Relaxed structures from a DFT study of SiCl2SiCl3 adsorbed on Sc/Si-terminated ScSi(010) (axes c < a < b)

They can include metastable forms and reference structures, such as a clean host or a free molecule. Learned potentials proposed many of the starting structures, and made any amorphous part.

A slab (Cl5Sc32Si34), relaxed in rev-vdW-DF2 with the first 32 atoms held:
71
Lattice="10.8048 0 0 -0.896 10.7675 0 0 0 27.5" pbc="T T F"
Sc 0.619 0.673 6
Sc 6.022 0.673 6
Sc 3.096 3.365 6
Sc 8.499 3.365 6
Sc 0.171 6.057 6
Sc 5.574 6.057 6
Sc 2.648 8.749 6
Sc 8.051 8.749 6
Si 3.321 0.673 6.562
Si 8.723 0.673 6.562
Si 0.395 3.365 6.562
Si 5.798 3.365 6.562
Si 2.873 6.057 6.562
Si 8.275 6.057 6.562
Si -0.053 8.749 6.562
Si 5.35 8.749 6.562
Si 4.559 2.019 8.182
Si 9.961 2.019 8.182
Si 1.634 4.711 8.182
Si 7.036 4.711 8.182
Si 4.111 7.403 8.182
Si 9.514 7.403 8.182
Si 1.186 10.095 8.182
Si 6.588 10.095 8.182
Sc 1.858 2.019 8.744
Sc 7.26 2.019 8.744
Sc 4.335 4.711 8.744
Sc 9.738 4.711 8.744
Sc 1.41 7.403 8.744
Sc 6.812 7.403 8.744
Sc 3.887 10.095 8.744
Sc 9.289 10.095 8.744
Sc 4.558 2.011 10.932
Sc 9.957 2.027 10.945
Sc 1.63 4.712 10.943
Sc 7.035 4.712 10.942
Sc 4.109 7.397 10.934
Sc 9.515 7.409 10.941
Sc 1.187 10.093 10.933
Sc 6.587 10.095 10.933
Si 1.858 2.013 11.496
Si 7.258 2.019 11.5
Si 4.339 4.705 11.503
Si 9.73 4.721 11.508
Si 1.408 7.402 11.488
Si 6.811 7.403 11.506
Si 3.89 10.092 11.485
Si 9.286 10.099 11.502
Si 0.621 0.672 13.145
Si 6.014 0.666 13.123
Si 3.102 3.36 13.143
Si 8.482 3.361 13.136
Si 0.187 6.072 13.139
Si 5.567 6.057 13.144
Si 2.647 8.746 13.149
Si 8.049 8.76 13.138
Sc 3.325 0.665 13.58
Sc 0.381 3.384 13.614
Sc 2.868 6.055 13.593
Sc -0.051 8.747 13.59
Sc 5.342 8.753 13.581
Sc 8.717 0.685 13.655
Sc 5.803 3.351 13.653
Sc 8.288 6.056 13.667
Si 9.919 4.113 15.868
Cl 8.48 5.973 16.168
Cl 8.37 0.684 16.284
Cl 6.011 3.146 16.276
Si 8.104 2.783 16.796
Cl 0.161 4.506 17.698
Cl 7.947 2.675 18.857

A slab (Cl5Sc32Si34), relaxed in rev-vdW-DF2 with the first 32 atoms held:
71
Lattice="10.8048 0 0 -0.896 10.7675 0 0 0 27.5" pbc="T T F"
Sc 0.619 0.673 6
Sc 6.022 0.673 6
Sc 3.096 3.365 6
Sc 8.499 3.365 6
Sc 0.171 6.057 6
Sc 5.574 6.057 6
Sc 2.648 8.749 6
Sc 8.051 8.749 6
Si 3.321 0.673 6.562
Si 8.723 0.673 6.562
Si 0.395 3.365 6.562
Si 5.798 3.365 6.562
Si 2.873 6.057 6.562
Si 8.275 6.057 6.562
Si -0.053 8.749 6.562
Si 5.35 8.749 6.562
Si 4.559 2.019 8.182
Si 9.961 2.019 8.182
Si 1.634 4.711 8.182
Si 7.036 4.711 8.182
Si 4.111 7.403 8.182
Si 9.514 7.403 8.182
Si 1.186 10.095 8.182
Si 6.588 10.095 8.182
Sc 1.858 2.019 8.744
Sc 7.26 2.019 8.744
Sc 4.335 4.711 8.744
Sc 9.738 4.711 8.744
Sc 1.41 7.403 8.744
Sc 6.812 7.403 8.744
Sc 3.887 10.095 8.744
Sc 9.289 10.095 8.744
Sc 4.559 2.019 10.938
Sc 9.962 2.017 10.939
Sc 1.634 4.71 10.942
Sc 7.037 4.714 10.937
Sc 4.113 7.403 10.939
Sc 9.515 7.402 10.935
Sc 1.183 10.094 10.937
Sc 6.587 10.096 10.934
Si 1.861 2.022 11.509
Si 7.26 2.021 11.498
Si 4.332 4.708 11.509
Si 9.74 4.709 11.499
Si 1.412 7.4 11.499
Si 6.81 7.401 11.492
Si 3.885 10.095 11.498
Si 9.292 10.098 11.492
Si 0.617 0.672 13.141
Si 6.027 0.669 13.137
Si 3.099 3.363 13.139
Si 8.499 3.366 13.144
Si 0.165 6.063 13.134
Si 5.575 6.06 13.141
Si 2.648 8.748 13.144
Si 8.05 8.749 13.155
Sc 3.321 0.674 13.634
Sc 8.726 0.672 13.581
Sc 5.797 3.364 13.634
Sc 8.271 6.059 13.58
Sc 5.351 8.746 13.581
Sc -0.055 8.753 13.58
Sc 0.4 3.37 13.655
Sc 2.868 6.052 13.655
Cl 3.386 0.746 16.277
Cl 5.732 3.296 16.277
Cl 0.441 3.418 16.269
Cl 2.824 6.008 16.268
Si 3.807 2.713 17.117
Si 2.012 4.364 17.579
Cl 4.395 2.175 19.043

A slab (Cl5Sc32Si34), relaxed in rev-vdW-DF2 with the first 32 atoms held:
71
Lattice="10.8048 0 0 -0.896 10.7675 0 0 0 27.5" pbc="T T F"
Sc 0.619 0.673 6
Sc 6.022 0.673 6
Sc 3.096 3.365 6
Sc 8.499 3.365 6
Sc 0.171 6.057 6
Sc 5.574 6.057 6
Sc 2.648 8.749 6
Sc 8.051 8.749 6
Si 3.321 0.673 6.562
Si 8.723 0.673 6.562
Si 0.395 3.365 6.562
Si 5.798 3.365 6.562
Si 2.873 6.057 6.562
Si 8.275 6.057 6.562
Si -0.053 8.749 6.562
Si 5.35 8.749 6.562
Si 4.559 2.019 8.182
Si 9.961 2.019 8.182
Si 1.634 4.711 8.182
Si 7.036 4.711 8.182
Si 4.111 7.403 8.182
Si 9.514 7.403 8.182
Si 1.186 10.095 8.182
Si 6.588 10.095 8.182
Sc 1.858 2.019 8.744
Sc 7.26 2.019 8.744
Sc 4.335 4.711 8.744
Sc 9.738 4.711 8.744
Sc 1.41 7.403 8.744
Sc 6.812 7.403 8.744
Sc 3.887 10.095 8.744
Sc 9.289 10.095 8.744
Sc 4.564 2.018 10.935
Sc 9.964 2.024 10.933
Sc 1.631 4.712 10.94
Sc 7.041 4.708 10.931
Sc 4.11 7.407 10.942
Sc 9.514 7.401 10.94
Sc 1.183 10.097 10.935
Sc 6.586 10.095 10.937
Si 1.861 2.017 11.498
Si 7.26 2.014 11.492
Si 4.341 4.712 11.495
Si 9.74 4.716 11.498
Si 1.407 7.408 11.505
Si 6.813 7.404 11.501
Si 3.886 10.096 11.512
Si 9.288 10.095 11.497
Si 0.613 0.682 13.132
Si 6.023 0.675 13.144
Si 3.1 3.358 13.144
Si 5.584 6.047 13.133
Si 2.64 8.762 13.135
Si 8.049 8.75 13.14
Si 8.501 3.365 13.153
Si 0.167 6.055 13.158
Sc 3.316 0.669 13.644
Sc 8.721 0.676 13.581
Sc 0.398 3.369 13.586
Sc 5.802 3.362 13.584
Sc 2.878 6.06 13.604
Sc 8.275 6.055 13.585
Sc -0.059 8.753 13.643
Sc 5.344 8.736 13.678
Si 3.286 7.367 15.966
Cl 5.177 8.663 16.232
Cl 3.246 0.507 16.284
Cl -0.121 8.966 16.279
Si 1.96 9.206 16.82
Cl 3.46 6.302 17.813
Cl 1.855 9.376 18.876

A slab (Cl5Sc32Si34), relaxed in rev-vdW-DF2 with the first 32 atoms held:
71
Lattice="10.8048 0 0 -0.896 10.7675 0 0 0 27.5" pbc="T T F"
Sc 0.619 0.673 6
Sc 6.022 0.673 6
Sc 3.096 3.365 6
Sc 8.499 3.365 6
Sc 0.171 6.057 6
Sc 5.574 6.057 6
Sc 2.648 8.749 6
Sc 8.051 8.749 6
Si 3.321 0.673 6.562
Si 8.723 0.673 6.562
Si 0.395 3.365 6.562
Si 5.798 3.365 6.562
Si 2.873 6.057 6.562
Si 8.275 6.057 6.562
Si -0.053 8.749 6.562
Si 5.35 8.749 6.562
Si 4.559 2.019 8.182
Si 9.961 2.019 8.182
Si 1.634 4.711 8.182
Si 7.036 4.711 8.182
Si 4.111 7.403 8.182
Si 9.514 7.403 8.182
Si 1.186 10.095 8.182
Si 6.588 10.095 8.182
Sc 1.858 2.019 8.744
Sc 7.26 2.019 8.744
Sc 4.335 4.711 8.744
Sc 9.738 4.711 8.744
Sc 1.41 7.403 8.744
Sc 6.812 7.403 8.744
Sc 3.887 10.095 8.744
Sc 9.289 10.095 8.744
Sc 4.568 2.019 10.945
Sc 1.619 4.715 10.925
Sc 4.1 7.418 10.901
Sc 9.512 7.382 10.943
Sc 1.192 10.096 10.926
Sc 6.583 10.098 10.931
Sc 9.952 2.022 10.973
Sc 7.038 4.699 10.989
Si 1.86 2.018 11.496
Si 4.32 4.713 11.465
Si 9.735 4.717 11.511
Si 1.4 7.4 11.487
Si 6.812 7.406 11.472
Si 3.889 10.107 11.491
Si 9.295 10.076 11.496
Si 7.257 2.019 11.554
Si 5.515 6.109 13.017
Si 0.647 0.65 13.135
Si 3.109 3.373 13.131
Si 0.168 6.055 13.122
Si 8.057 8.692 13.131
Si 2.644 8.755 13.142
Si 6.007 0.671 13.167
Si 8.538 3.36 13.203
Sc 8.753 0.599 13.637
Sc 3.329 0.676 13.594
Sc 2.866 6.069 13.567
Sc -0.048 8.733 13.588
Sc 5.339 8.747 13.574
Sc 0.434 3.359 13.651
Sc 5.789 3.441 13.747
Sc 8.189 6.009 13.829
Si 7.539 2.54 15.602
Cl 6.489 5.142 15.752
Cl 8.632 0.585 16.147
Cl 0.448 3.273 16.27
Cl 9.476 6.044 16.338
Si 9.19 3.926 16.657
Cl 9.096 3.812 18.726
